Relaxed structures: Pnma Ni2Si(001) on I4/mmm Ca4Bi2O(001)

5 cells of Ni2Si(001) on 4 of Ca4Bi2O(001), with [100] along [010]; the film is strained by +2.1% and −3.9% in the plane and +0.9% along its normal. The learned potential PET-MAD placed the film on the substrate, for up to three pairs of terminations. DFT then relaxed up to 6 Å on each side of the interface, with the rest of the substrate held and the rest of the film rigid, and the same atoms of each slab alone.

The interface (24 Bi, 48 Ca, 80 Ni, 12 O and 40 Si atoms), relaxed in r2SCAN+rVV10:
204
Lattice="4.7218 0 0 0 18.8873 0 0 0 50.4" pbc="T T F"
Ca 4.719 0 6.718
Ca 4.719 4.722 6.718
Ca 4.719 9.444 6.718
Ca 4.719 14.165 6.718
Bi 2.355 2.361 6.862
Bi 2.355 7.083 6.862
Bi 2.355 11.805 6.862
Bi 2.355 16.526 6.862
Ca 2.358 -0.001 9.243
O 4.721 -0.002 9.18
Ca 0 2.36 9.245
Ca 2.358 4.721 9.243
O 4.721 4.72 9.18
Ca 0 7.082 9.245
Ca 2.358 9.443 9.243
O 4.721 9.442 9.18
Ca 0 11.803 9.245
Ca 2.358 14.165 9.243
O 4.721 14.164 9.18
Ca 0 16.525 9.245
Bi 2.361 2.361 11.562
Bi 2.361 7.083 11.562
Bi 2.361 11.805 11.562
Bi 2.361 16.526 11.562
Ca 0 0 11.934
Ca 0 4.722 11.934
Ca 0 9.444 11.934
Ca 0 14.165 11.934
Ca 2.361 2.361 14.792
Ca 2.361 7.083 14.792
Ca 2.361 11.805 14.792
Ca 2.361 16.526 14.792
Bi 0 0 15.163
Bi 0 4.722 15.163
Bi 0 9.444 15.163
Bi 0 14.165 15.163
Ca 2.361 0 17.479
Ca 0 2.361 17.479
O 2.361 2.361 17.479
Ca 2.361 4.722 17.479
Ca 0 7.083 17.479
O 2.361 7.083 17.479
Ca 2.361 9.444 17.479
Ca 0 11.805 17.479
O 2.361 11.805 17.479
Ca 2.361 14.165 17.479
Ca 0 16.526 17.479
O 2.361 16.526 17.479
Bi 0 0 19.796
Bi 0 4.722 19.796
Bi 0 9.444 19.796
Bi 0 14.165 19.796
Ca 2.361 2.361 20.167
Ca 2.361 7.083 20.167
Ca 2.361 11.805 20.167
Ca 2.361 16.526 20.167
Ca 0 0 23.025
Ca 0 4.722 23.025
Ca 0 9.444 23.025
Ca 0 14.165 23.025
Bi 2.361 2.361 23.396
Bi 2.361 7.083 23.396
Bi 2.361 11.805 23.396
Bi 2.361 16.526 23.396
O 0.008 -0.001 25.421
O 0.008 14.166 25.421
O 4.71 4.741 25.588
O 4.71 9.425 25.579
Ca 2.371 14.184 25.6
Ca 0.01 16.526 25.619
Ca 2.371 18.869 25.6
Ca 4.718 2.332 25.663
Ca 2.349 4.699 25.707
Ca 4.699 7.084 25.713
Ca 2.349 9.467 25.704
Ca 4.718 11.833 25.662
Bi 2.396 16.526 27.838
Bi 2.357 2.277 27.931
Bi 2.357 11.887 27.931
Bi 2.249 7.084 28.253
Ca 0.091 14.222 28.605
Ca 0.091 18.829 28.606
Ca 4.713 4.613 28.713
Ca 4.713 9.553 28.72
Ni 2.193 1.436 30.423
Ni 2.286 5.277 30.412
Ni 2.287 8.891 30.414
Ni 2.193 12.731 30.423
Ni 2.137 16.528 30.414
Si 3.289 3.322 31.047
Si 3.289 10.846 31.049
Si 3.452 7.084 31.065
Si 3.209 14.639 31.09
Si 3.209 18.416 31.09
Ni 0.879 3.335 31.427
Ni 0.941 7.084 31.438
Ni 0.879 10.833 31.428
Ni 0.802 14.628 31.476
Ni 0.802 18.427 31.477
Ni 4.01 1.442 32.193
Ni 4.073 5.191 32.198
Ni 4.073 8.977 32.199
Ni 4.01 12.727 32.194
Ni 3.978 16.527 32.202
Si 1.512 1.421 32.64
Si 1.571 5.188 32.632
Si 1.571 8.979 32.633
Si 1.512 12.747 32.64
Si 1.492 16.528 32.646
Ni 2.716 3.306 33.327
Ni 2.735 7.084 33.301
Ni 2.716 10.862 33.328
Ni 2.69 14.634 33.355
Ni 2.69 18.422 33.356
Ni 0.353 3.307 33.904
Ni 0.37 7.084 33.906
Ni 0.353 10.861 33.905
Ni 0.332 14.638 33.931
Ni 0.332 18.418 33.931
Si 3.889 1.422 34.529
Si 3.901 5.199 34.524
Si 3.901 8.968 34.524
Si 3.889 12.745 34.529
Si 3.881 16.527 34.535
Ni 1.659 1.422 34.957
Ni 1.669 5.194 34.955
Ni 1.669 8.975 34.955
Ni 1.659 12.747 34.957
Ni 1.655 16.528 34.961
Ni 3.31 3.311 35.773
Ni 3.308 7.083 35.766
Ni 3.31 10.854 35.773
Ni 3.305 14.633 35.784
Ni 3.305 18.419 35.784
Si 1.062 3.307 36.178
Si 1.062 7.085 36.178
Si 1.062 10.862 36.178
Si 1.062 14.639 36.178
Si 1.062 18.417 36.178
Ni 4.628 1.413 36.824
Ni 4.628 5.191 36.824
Ni 4.628 8.968 36.824
Ni 4.628 12.745 36.824
Ni 4.628 16.523 36.824
Ni 2.265 1.415 37.426
Ni 2.265 5.193 37.426
Ni 2.265 8.97 37.426
Ni 2.265 12.748 37.426
Ni 2.265 16.525 37.426
Si 3.422 3.309 38.073
Si 3.422 7.086 38.073
Si 3.422 10.864 38.073
Si 3.422 14.641 38.073
Si 3.422 18.418 38.073
Ni 0.949 3.292 38.489
Ni 0.949 7.069 38.489
Ni 0.949 10.847 38.489
Ni 0.949 14.624 38.489
Ni 0.949 18.401 38.489
Ni 4.059 1.413 39.278
Ni 4.059 5.191 39.278
Ni 4.059 8.968 39.278
Ni 4.059 12.745 39.278
Ni 4.059 16.523 39.278
Si 1.589 1.408 39.72
Si 1.589 5.185 39.72
Si 1.589 8.963 39.72
Si 1.589 12.74 39.72
Si 1.589 16.517 39.72
Ni 2.755 3.299 40.344
Ni 2.755 7.076 40.344
Ni 2.755 10.854 40.344
Ni 2.755 14.631 40.344
Ni 2.755 18.409 40.344
Ni 0.399 3.297 40.904
Ni 0.399 7.075 40.904
Ni 0.399 10.852 40.904
Ni 0.399 14.63 40.904
Ni 0.399 18.407 40.904
Si 3.935 1.41 41.571
Si 3.935 5.187 41.571
Si 3.935 8.964 41.571
Si 3.935 12.742 41.571
Si 3.935 16.52 41.571
Ni 1.723 1.408 42.058
Ni 1.723 5.185 42.058
Ni 1.723 8.963 42.058
Ni 1.723 12.74 42.058
Ni 1.723 16.518 42.058
Ni 3.265 3.297 42.79
Ni 3.265 7.074 42.79
Ni 3.265 10.852 42.79
Ni 3.265 14.63 42.79
Ni 3.265 18.407 42.79
Si 0.987 3.298 43.218
Si 0.987 7.075 43.218
Si 0.987 10.853 43.218
Si 0.987 14.63 43.218
Si 0.987 18.408 43.218
Ni 4.566 1.409 43.709
Ni 4.566 5.186 43.709
Ni 4.566 8.964 43.709
Ni 4.566 12.741 43.709
Ni 4.566 16.518 43.709

The strained slab of Pnma Ni2Si(001) alone (80 Ni and 40 Si atoms), relaxed in r2SCAN+rVV10:
120
Lattice="4.7218 0 0 0 18.8873 0 0 0 26.88" pbc="T T F"
Ni 2.138 1.419 6.842
Ni 2.137 5.196 6.842
Ni 2.137 8.974 6.842
Ni 2.137 12.751 6.842
Ni 2.137 16.529 6.842
Si 3.303 3.308 7.292
Si 3.302 7.085 7.292
Si 3.302 10.863 7.292
Si 3.302 14.64 7.292
Si 3.302 18.418 7.292
Ni 0.834 3.307 7.764
Ni 0.834 7.085 7.764
Ni 0.834 10.862 7.764
Ni 0.834 14.64 7.764
Ni 0.834 18.417 7.764
Ni 4.016 1.419 8.493
Ni 4.015 5.196 8.493
Ni 4.015 8.974 8.493
Ni 4.015 12.751 8.493
Ni 4.015 16.529 8.492
Si 1.502 1.418 8.974
Si 1.502 5.196 8.974
Si 1.502 8.973 8.974
Si 1.502 12.751 8.974
Si 1.502 16.528 8.974
Ni 2.706 3.308 9.635
Ni 2.706 7.085 9.635
Ni 2.706 10.862 9.635
Ni 2.706 14.64 9.635
Ni 2.706 18.417 9.635
Ni 0.336 3.307 10.211
Ni 0.336 7.084 10.211
Ni 0.336 10.861 10.211
Ni 0.336 14.639 10.211
Ni 0.336 18.416 10.211
Si 3.867 1.417 10.831
Si 3.867 5.195 10.83
Si 3.867 8.972 10.83
Si 3.867 12.75 10.831
Si 3.867 16.527 10.83
Ni 1.634 1.418 11.274
Ni 1.634 5.196 11.274
Ni 1.634 8.973 11.273
Ni 1.634 12.75 11.274
Ni 1.634 16.528 11.274
Ni 3.271 3.305 12.077
Ni 3.271 7.083 12.077
Ni 3.271 10.86 12.077
Ni 3.271 14.637 12.077
Ni 3.271 18.415 12.077
Si 1.023 3.307 12.49
Si 1.023 7.084 12.49
Si 1.023 10.862 12.49
Si 1.023 14.639 12.49
Si 1.023 18.417 12.49
Ni 4.588 1.413 13.136
Ni 4.588 5.19 13.136
Ni 4.588 8.968 13.136
Ni 4.588 12.745 13.136
Ni 4.588 16.523 13.136
Ni 2.226 1.415 13.739
Ni 2.226 5.192 13.739
Ni 2.226 8.97 13.739
Ni 2.226 12.747 13.739
Ni 2.226 16.525 13.739
Si 3.382 3.308 14.385
Si 3.382 7.086 14.385
Si 3.382 10.863 14.385
Si 3.382 14.641 14.385
Si 3.382 18.418 14.385
Ni 0.91 3.291 14.801
Ni 0.91 7.069 14.801
Ni 0.91 10.846 14.801
Ni 0.91 14.624 14.801
Ni 0.91 18.401 14.801
Ni 4.02 1.413 15.59
Ni 4.02 5.19 15.59
Ni 4.02 8.968 15.59
Ni 4.02 12.745 15.59
Ni 4.02 16.523 15.59
Si 1.549 1.407 16.032
Si 1.549 5.185 16.032
Si 1.549 8.962 16.032
Si 1.549 12.74 16.032
Si 1.549 16.517 16.032
Ni 2.716 3.298 16.656
Ni 2.716 7.076 16.656
Ni 2.716 10.853 16.656
Ni 2.716 14.631 16.656
Ni 2.716 18.408 16.656
Ni 0.359 3.297 17.216
Ni 0.359 7.074 17.216
Ni 0.359 10.852 17.216
Ni 0.359 14.629 17.216
Ni 0.359 18.407 17.216
Si 3.896 1.409 17.883
Si 3.896 5.187 17.883
Si 3.896 8.964 17.883
Si 3.896 12.742 17.883
Si 3.896 16.519 17.883
Ni 1.684 1.408 18.37
Ni 1.684 5.185 18.37
Ni 1.684 8.962 18.37
Ni 1.684 12.74 18.37
Ni 1.684 16.517 18.37
Ni 3.226 3.297 19.102
Ni 3.226 7.074 19.102
Ni 3.226 10.852 19.102
Ni 3.226 14.629 19.102
Ni 3.226 18.407 19.102
Si 0.948 3.297 19.53
Si 0.948 7.075 19.53
Si 0.948 10.852 19.53
Si 0.948 14.63 19.53
Si 0.948 18.407 19.53
Ni 4.526 1.408 20.021
Ni 4.526 5.186 20.021
Ni 4.526 8.963 20.021
Ni 4.526 12.741 20.021
Ni 4.526 16.518 20.021

The interface (24 Bi, 48 Ca, 80 Ni, 12 O and 40 Si atoms), relaxed in r2SCAN+rVV10:
204
Lattice="4.7218 0 0 0 18.8873 0 0 0 50.4" pbc="T T F"
Ca 4.719 0 6.765
Ca 4.719 4.722 6.765
Ca 4.719 9.444 6.765
Ca 4.719 14.165 6.765
Bi 2.355 2.361 6.909
Bi 2.355 7.083 6.909
Bi 2.355 11.805 6.909
Bi 2.355 16.526 6.909
O 4.721 -0.002 9.227
O 4.721 4.72 9.227
O 4.721 9.442 9.227
O 4.721 14.164 9.227
Ca 2.358 -0.001 9.291
Ca 0 2.36 9.292
Ca 2.358 4.721 9.291
Ca 0 7.082 9.292
Ca 2.358 9.443 9.291
Ca 0 11.803 9.292
Ca 2.358 14.165 9.291
Ca 0 16.525 9.292
Bi 2.361 2.361 11.61
Bi 2.361 7.083 11.61
Bi 2.361 11.805 11.61
Bi 2.361 16.526 11.61
Ca 0 0 11.981
Ca 0 4.722 11.981
Ca 0 9.444 11.981
Ca 0 14.165 11.981
Ca 2.361 2.361 14.839
Ca 2.361 7.083 14.839
Ca 2.361 11.805 14.839
Ca 2.361 16.526 14.839
Bi 0 0 15.21
Bi 0 4.722 15.21
Bi 0 9.444 15.21
Bi 0 14.165 15.21
Ca 2.361 0 17.527
Ca 0 2.361 17.527
O 2.361 2.361 17.527
Ca 2.361 4.722 17.527
Ca 0 7.083 17.527
O 2.361 7.083 17.527
Ca 2.361 9.444 17.527
Ca 0 11.805 17.527
O 2.361 11.805 17.527
Ca 2.361 14.165 17.527
Ca 0 16.526 17.527
O 2.361 16.526 17.527
Bi 0 0 19.843
Bi 0 4.722 19.843
Bi 0 9.444 19.843
Bi 0 14.165 19.843
Ca 2.361 2.361 20.214
Ca 2.361 7.083 20.214
Ca 2.361 11.805 20.214
Ca 2.361 16.526 20.214
Ca 0 0 23.072
Ca 0 4.722 23.072
Ca 0 9.444 23.072
Ca 0 14.165 23.072
Bi 2.361 2.361 23.444
Bi 2.361 7.083 23.444
Bi 2.361 11.805 23.444
Bi 2.361 16.526 23.444
O 4.705 14.191 25.432
O 4.704 18.864 25.43
Ca 4.707 16.528 25.643
Ca 4.707 2.264 25.717
Ca 4.707 11.904 25.719
Ca 2.345 14.208 25.668
Ca 2.345 18.847 25.665
Ca 2.346 4.689 25.814
Ca 2.347 9.479 25.813
O 4.707 4.71 25.911
Ca 4.71 7.082 25.908
O 4.707 9.457 25.911
Bi 2.319 16.53 27.898
Bi 2.323 2.185 27.996
Bi 2.324 11.982 28.001
Ca 4.685 4.421 28.406
Bi 2.361 7.087 28.414
Ca 4.687 9.74 28.397
Ca 4.691 14.383 28.724
Ca 4.692 18.681 28.726
Ni 2.47 5.338 30.55
Ni 2.47 8.851 30.547
Ni 2.458 16.537 30.548
Ni 2.458 1.507 30.571
Ni 2.459 12.683 30.571
Si 0.198 16.538 31.048
Si 0.21 1.526 31.077
Si 0.262 5.272 31.129
Si 0.262 8.919 31.129
Si 0.211 12.663 31.079
Ni 3.763 3.405 31.646
Ni 3.762 10.786 31.646
Ni 3.792 14.61 31.64
Ni 3.792 18.466 31.639
Ni 3.764 7.096 31.731
Ni 1.391 3.345 32.139
Ni 1.39 10.845 32.142
Ni 1.409 14.638 32.085
Ni 1.409 18.439 32.083
Ni 1.385 7.095 32.246
Si 2.635 1.439 32.823
Si 2.619 5.206 32.847
Si 2.619 8.984 32.845
Si 2.635 12.752 32.824
Si 2.64 16.539 32.802
Ni 0.176 16.54 33.331
Ni 0.171 1.429 33.35
Ni 0.148 5.203 33.387
Ni 0.147 8.988 33.387
Ni 0.171 12.764 33.351
Ni 3.252 3.314 34.083
Ni 3.225 7.095 34.12
Ni 3.252 10.876 34.083
Ni 3.264 14.653 34.069
Ni 3.264 18.425 34.068
Si 0.794 3.312 34.521
Si 0.794 10.881 34.521
Si 0.805 14.655 34.502
Si 0.805 18.425 34.501
Si 0.764 7.096 34.552
Ni 1.975 1.421 35.145
Ni 1.975 12.772 35.146
Ni 1.978 16.54 35.135
Ni 1.961 5.196 35.169
Ni 1.96 8.996 35.169
Ni 4.327 1.433 35.782
Ni 4.317 5.209 35.797
Ni 4.317 8.989 35.797
Ni 4.327 12.766 35.782
Ni 4.329 16.543 35.775
Si 3.157 3.317 36.414
Si 3.157 7.095 36.414
Si 3.157 10.872 36.414
Si 3.157 14.65 36.414
Si 3.157 18.427 36.414
Ni 0.907 3.333 36.83
Ni 0.907 7.111 36.83
Ni 0.907 10.888 36.83
Ni 0.907 14.666 36.83
Ni 0.907 18.443 36.83
Ni 2.525 1.444 37.63
Ni 2.525 5.222 37.63
Ni 2.525 8.999 37.63
Ni 2.525 12.777 37.63
Ni 2.525 16.554 37.63
Si 0.276 1.461 38.047
Si 0.276 5.238 38.047
Si 0.276 9.016 38.047
Si 0.276 12.793 38.047
Si 0.276 16.571 38.047
Ni 3.841 3.344 38.693
Ni 3.841 7.122 38.693
Ni 3.841 10.899 38.693
Ni 3.841 14.677 38.693
Ni 3.841 18.454 38.693
Ni 1.484 3.347 39.251
Ni 1.484 7.124 39.251
Ni 1.484 10.902 39.251
Ni 1.484 14.679 39.251
Ni 1.484 18.457 39.251
Si 2.62 1.459 39.96
Si 2.62 5.236 39.96
Si 2.62 9.014 39.96
Si 2.62 12.791 39.96
Si 2.62 16.569 39.96
Ni 0.175 1.459 40.339
Ni 0.175 5.237 40.339
Ni 0.175 9.014 40.339
Ni 0.175 12.792 40.339
Ni 0.175 16.569 40.339
Ni 3.266 3.348 41.127
Ni 3.266 7.125 41.127
Ni 3.266 10.903 41.127
Ni 3.266 14.68 41.127
Ni 3.266 18.458 41.127
Si 0.849 3.349 41.498
Si 0.849 7.126 41.498
Si 0.849 10.904 41.498
Si 0.849 14.681 41.498
Si 0.849 18.459 41.498
Ni 1.99 1.46 42.36
Ni 1.99 5.237 42.36
Ni 1.99 9.015 42.36
Ni 1.99 12.792 42.36
Ni 1.99 16.57 42.36
Ni 4.323 1.46 42.739
Ni 4.323 5.237 42.739
Ni 4.323 9.015 42.739
Ni 4.323 12.792 42.739
Ni 4.323 16.57 42.739
Si 3.178 3.349 43.44
Si 3.178 7.126 43.44
Si 3.178 10.903 43.44
Si 3.178 14.681 43.44
Si 3.178 18.458 43.44
Ni 0.877 3.348 43.677
Ni 0.877 7.126 43.677
Ni 0.877 10.903 43.677
Ni 0.877 14.681 43.677
Ni 0.877 18.458 43.677

The strained slab of Pnma Ni2Si(001) alone (80 Ni and 40 Si atoms), relaxed in r2SCAN+rVV10:
120
Lattice="4.7218 0 0 0 18.8873 0 0 0 25.92" pbc="T T F"
Ni 2.458 1.432 6.492
Ni 2.458 5.209 6.492
Ni 2.458 8.987 6.492
Ni 2.458 12.764 6.492
Ni 2.458 16.542 6.492
Si 0.17 1.432 6.724
Si 0.171 5.209 6.724
Si 0.171 8.987 6.724
Si 0.171 12.764 6.724
Si 0.171 16.541 6.724
Ni 3.762 3.321 7.419
Ni 3.762 7.098 7.419
Ni 3.762 10.876 7.419
Ni 3.762 14.653 7.419
Ni 3.762 18.43 7.419
Ni 1.376 3.32 7.804
Ni 1.376 7.097 7.804
Ni 1.376 10.875 7.803
Ni 1.376 14.652 7.804
Ni 1.376 18.43 7.803
Si 2.579 1.431 8.665
Si 2.579 5.208 8.665
Si 2.579 8.986 8.665
Si 2.579 12.763 8.665
Si 2.579 16.541 8.665
Ni 0.144 1.431 9.053
Ni 0.144 5.209 9.053
Ni 0.144 8.986 9.053
Ni 0.144 12.764 9.053
Ni 0.144 16.541 9.053
Ni 3.239 3.32 9.83
Ni 3.239 7.097 9.83
Ni 3.239 10.874 9.83
Ni 3.239 14.652 9.83
Ni 3.239 18.429 9.83
Si 0.773 3.321 10.232
Si 0.773 7.098 10.232
Si 0.773 10.876 10.232
Si 0.773 14.653 10.232
Si 0.773 18.43 10.232
Ni 1.926 1.432 10.902
Ni 1.926 5.21 10.902
Ni 1.926 8.987 10.902
Ni 1.926 12.764 10.902
Ni 1.926 16.542 10.902
Ni 4.287 1.433 11.505
Ni 4.287 5.211 11.505
Ni 4.287 8.988 11.505
Ni 4.287 12.766 11.505
Ni 4.287 16.543 11.505
Si 3.119 3.318 12.146
Si 3.119 7.095 12.146
Si 3.119 10.873 12.146
Si 3.119 14.65 12.146
Si 3.119 18.427 12.146
Ni 0.87 3.333 12.563
Ni 0.87 7.111 12.563
Ni 0.87 10.888 12.563
Ni 0.87 14.666 12.563
Ni 0.87 18.443 12.563
Ni 2.487 1.444 13.363
Ni 2.487 5.222 13.363
Ni 2.487 8.999 13.363
Ni 2.487 12.777 13.363
Ni 2.487 16.554 13.363
Si 0.239 1.461 13.78
Si 0.239 5.239 13.78
Si 0.239 9.016 13.78
Si 0.239 12.793 13.78
Si 0.239 16.571 13.78
Ni 3.804 3.345 14.425
Ni 3.804 7.122 14.425
Ni 3.804 10.899 14.425
Ni 3.804 14.677 14.425
Ni 3.804 18.454 14.425
Ni 1.446 3.347 14.983
Ni 1.446 7.125 14.983
Ni 1.446 10.902 14.983
Ni 1.446 14.68 14.983
Ni 1.446 18.457 14.983
Si 2.583 1.459 15.693
Si 2.583 5.236 15.693
Si 2.583 9.014 15.693
Si 2.583 12.791 15.693
Si 2.583 16.569 15.693
Ni 0.138 1.459 16.071
Ni 0.138 5.237 16.071
Ni 0.138 9.014 16.071
Ni 0.138 12.792 16.071
Ni 0.138 16.569 16.071
Ni 3.229 3.348 16.86
Ni 3.229 7.125 16.86
Ni 3.229 10.903 16.86
Ni 3.229 14.68 16.86
Ni 3.229 18.458 16.86
Si 0.811 3.349 17.231
Si 0.811 7.126 17.231
Si 0.811 10.904 17.231
Si 0.811 14.681 17.231
Si 0.811 18.459 17.231
Ni 1.952 1.46 18.093
Ni 1.952 5.237 18.093
Ni 1.952 9.015 18.093
Ni 1.952 12.792 18.093
Ni 1.952 16.57 18.093
Ni 4.286 1.46 18.471
Ni 4.286 5.237 18.471
Ni 4.286 9.015 18.471
Ni 4.286 12.792 18.471
Ni 4.286 16.57 18.471
Si 3.14 3.349 19.172
Si 3.14 7.126 19.172
Si 3.14 10.904 19.172
Si 3.14 14.681 19.172
Si 3.14 18.459 19.172
Ni 0.84 3.348 19.409
Ni 0.84 7.126 19.409
Ni 0.84 10.903 19.409
Ni 0.84 14.681 19.409
Ni 0.84 18.458 19.409

The interface (24 Bi, 48 Ca, 80 Ni, 12 O and 40 Si atoms), relaxed in r2SCAN+rVV10:
204
Lattice="4.7218 0 0 0 18.8873 0 0 0 50.4" pbc="T T F"
Ca 4.719 0 6.833
Ca 4.719 4.722 6.833
Ca 4.719 9.444 6.833
Ca 4.719 14.165 6.833
Bi 2.355 2.361 6.977
Bi 2.355 7.083 6.977
Bi 2.355 11.805 6.977
Bi 2.355 16.526 6.977
O 4.721 -0.002 9.294
O 4.721 4.72 9.294
O 4.721 9.442 9.294
O 4.721 14.164 9.294
Ca 2.358 -0.001 9.358
Ca 0 2.36 9.36
Ca 2.358 4.721 9.358
Ca 0 7.082 9.36
Ca 2.358 9.443 9.358
Ca 0 11.803 9.36
Ca 2.358 14.165 9.358
Ca 0 16.525 9.36
Bi 2.361 2.361 11.677
Bi 2.361 7.083 11.677
Bi 2.361 11.805 11.677
Bi 2.361 16.526 11.677
Ca 0 0 12.049
Ca 0 4.722 12.049
Ca 0 9.444 12.049
Ca 0 14.165 12.049
Ca 2.361 2.361 14.907
Ca 2.361 7.083 14.907
Ca 2.361 11.805 14.907
Ca 2.361 16.526 14.907
Bi 0 0 15.278
Bi 0 4.722 15.278
Bi 0 9.444 15.278
Bi 0 14.165 15.278
Ca 2.361 0 17.594
Ca 0 2.361 17.594
O 2.361 2.361 17.594
Ca 2.361 4.722 17.594
Ca 0 7.083 17.594
O 2.361 7.083 17.594
Ca 2.361 9.444 17.594
Ca 0 11.805 17.594
O 2.361 11.805 17.594
Ca 2.361 14.165 17.594
Ca 0 16.526 17.594
O 2.361 16.526 17.594
Bi 0 0 19.91
Bi 0 4.722 19.91
Bi 0 9.444 19.91
Bi 0 14.165 19.91
Ca 2.361 2.361 20.282
Ca 2.361 7.083 20.282
Ca 2.361 11.805 20.282
Ca 2.361 16.526 20.282
Ca 0 0 23.14
Ca 0 4.722 23.14
Ca 0 9.444 23.14
Ca 0 14.165 23.14
Bi 2.361 2.361 23.511
Bi 2.361 7.083 23.511
Bi 2.361 11.805 23.511
Bi 2.361 16.526 23.511
O 0 4.721 25.548
O 4.713 0.071 25.622
O 4.713 9.372 25.623
Ca 0.006 2.403 25.702
Ca 2.36 4.721 25.721
Ca 0.005 7.04 25.702
Ca 2.351 0.054 25.759
Ca 2.35 9.389 25.759
Ca 4.705 11.725 25.847
Ca 2.304 14.165 25.84
Ca 4.706 16.606 25.848
O 4.669 14.166 25.915
Bi 2.386 2.495 28.059
Bi 2.386 6.947 28.059
Bi 2.366 11.56 28.138
Bi 2.369 16.772 28.142
Ca 4.465 14.165 28.429
Ca 4.664 0.315 28.546
Ca 4.663 9.129 28.544
Ca 4.68 4.72 28.595
Si 1.109 2.739 30.631
Si 1.11 6.697 30.631
Ni 3.523 2.762 30.741
Ni 3.525 6.674 30.741
Si 1.263 10.631 30.678
Si 1.462 14.16 30.724
Si 1.257 17.693 30.678
Ni 3.63 10.52 30.903
Ni 3.625 17.8 30.896
Ni 3.764 14.161 31.096
Ni 0.523 0.798 31.585
Ni 0.481 4.718 31.562
Ni 0.527 8.637 31.585
Ni 0.516 12.352 31.854
Ni 0.515 15.969 31.853
Si 3.019 0.89 32.022
Si 2.97 4.718 31.986
Si 3.023 8.545 32.024
Si 2.969 12.309 32.114
Si 2.969 16.014 32.114
Ni 1.913 2.797 32.711
Ni 1.914 6.639 32.711
Ni 1.941 10.389 32.822
Ni 1.94 17.933 32.82
Ni 1.95 14.161 32.944
Ni 4.276 2.83 33.254
Ni 4.276 6.604 33.255
Ni 4.306 10.377 33.365
Ni 4.304 17.944 33.362
Ni 4.321 14.161 33.487
Si 0.732 4.717 33.932
Si 0.74 0.96 33.958
Si 0.741 8.474 33.959
Si 0.771 12.249 34.103
Si 0.771 16.072 34.103
Ni 3.004 0.95 34.392
Ni 2.993 4.717 34.38
Ni 3.004 8.484 34.393
Ni 3.019 12.255 34.442
Ni 3.018 16.067 34.442
Ni 1.353 2.839 35.183
Ni 1.353 6.594 35.183
Ni 1.374 10.342 35.242
Ni 1.373 17.979 35.241
Ni 1.376 14.161 35.295
Si 3.61 2.837 35.608
Si 3.61 6.599 35.608
Si 3.611 10.367 35.647
Si 3.612 17.956 35.646
Si 3.595 14.161 35.683
Ni 0.059 0.941 36.292
Ni 0.059 4.718 36.292
Ni 0.059 8.496 36.292
Ni 0.059 12.274 36.292
Ni 0.059 16.051 36.292
Ni 2.421 0.94 36.892
Ni 2.421 4.717 36.892
Ni 2.421 8.495 36.892
Ni 2.421 12.272 36.892
Ni 2.421 16.049 36.892
Si 1.263 2.824 37.54
Si 1.263 6.601 37.54
Si 1.263 10.379 37.54
Si 1.263 14.156 37.54
Si 1.263 17.933 37.54
Ni 3.735 2.839 37.956
Ni 3.735 6.617 37.956
Ni 3.735 10.394 37.956
Ni 3.735 14.172 37.956
Ni 3.735 17.949 37.956
Ni 0.617 0.941 38.744
Ni 0.617 4.718 38.744
Ni 0.617 8.496 38.744
Ni 0.617 12.273 38.744
Ni 0.617 16.051 38.744
Si 3.08 0.948 39.14
Si 3.08 4.726 39.14
Si 3.08 8.503 39.14
Si 3.08 12.281 39.14
Si 3.08 16.058 39.14
Ni 1.907 2.834 39.825
Ni 1.907 6.611 39.825
Ni 1.907 10.389 39.825
Ni 1.907 14.166 39.825
Ni 1.907 17.944 39.825
Ni 4.27 2.837 40.412
Ni 4.27 6.614 40.412
Ni 4.27 10.392 40.412
Ni 4.27 14.169 40.412
Ni 4.27 17.947 40.412
Si 0.714 0.948 41.05
Si 0.714 4.726 41.05
Si 0.714 8.503 41.05
Si 0.714 12.281 41.05
Si 0.714 16.058 41.05
Ni 2.947 0.948 41.385
Ni 2.947 4.726 41.385
Ni 2.947 8.503 41.385
Ni 2.947 12.28 41.385
Ni 2.947 16.058 41.385
Ni 1.317 2.837 42.302
Ni 1.317 6.615 42.302
Ni 1.317 10.392 42.302
Ni 1.317 14.17 42.302
Ni 1.317 17.947 42.302
Si 3.532 2.838 42.867
Si 3.532 6.615 42.867
Si 3.532 10.393 42.867
Si 3.532 14.17 42.867
Si 3.532 17.948 42.867
Ni 0.011 0.948 43.202
Ni 0.011 4.726 43.202
Ni 0.011 8.503 43.202
Ni 0.011 12.281 43.202
Ni 0.011 16.058 43.202
Ni 2.335 0.95 43.642
Ni 2.335 4.727 43.642
Ni 2.335 8.505 43.642
Ni 2.335 12.282 43.642
Ni 2.335 16.059 43.642
